Crystal record: Ag2In4AsPTe4 (C222)

Ag2In4AsPTe4 was derived from AgIn2AsTe2 (I-4m2; itself a constructed crystal) by replacing 50% of the As by P in an ordered pattern.

How was it computed?
VASP relaxed the cell in r2SCAN, with PBE PAW potentials (P, As, Ag, In_d, Te), a 450 eV cutoff, Gaussian smearing of 0.02 eV. That geometry also served for the hybrid HSE06 (VASP). A copy was also relaxed with PBEsol (VASP).

Computing times, on virtual CPUs of a shared Intel Xeon server
Method | k-points | One run
r2SCAN (VASP) | 4×4×4 | 4.1 min on 4 CPUs
PBEsol (VASP) | 4×4×4 | 5.3 min on 1 CPU
LAK (VASP) | 4×4×4 | 9.3 min on 2 CPUs
HSE06 (VASP) | 2×2×2 | 2.6 min on 8 CPUs
r2SCANh (VASP) | 2×2×2 | 2.9 min on 8 CPUs
One run is the wall time to compute the 12-atom cell from scratch, at fixed geometry with those k-points, plus any analysis of its bands, orbitals and charges, which differs between methods.

Spin-orbit coupling is left out of the properties listed below, though the crystal holds Te. The formation energy's elemental references include orthorhombic P.

Where are the atoms?
The crystal is orthorhombic (C222). Its primitive cell in fractional coordinates:
a, b, c = 6.248, 6.248, 10.186 Å; α, β, γ = 107.86°, 90°, 90°
P 0.75 0 0.5
As 0.25 0.5 0.5
Ag 0.0019 0 0
Ag 0.4981 0.5 0
In 0.9949 0.3195 0.6482
In 0.5051 0.8287 0.6482
In 0.5051 0.1713 0.3518
In 0.9949 0.6805 0.3518
Te 0.75 0.3361 0.1721
Te 0.25 0.8366 0.1733
Te 0.75 0.6639 0.8279
Te 0.25 0.1634 0.8267

What does the calculation predict?
Property | r2SCAN | HSE06 | PBEsol
Band gap (eV) | 0.18 | 0.59 | 0.00
Formation energy (eV/atom) | −0.359 | n/a | −0.198
Volume per atom (Å³) | 31.54 | n/a | 30.82
Bulk modulus (GPa) | 48 | n/a | 49
Shear modulus (GPa) | 18 | n/a | 17
Debye temperature from elasticity (K) | 187 | n/a | 184

The r2SCAN gap is so narrow that the bands may be crossed or inverted.

What is known of its stability?
At 0 K, PBEsol finds no imaginary vibration at the zone centre.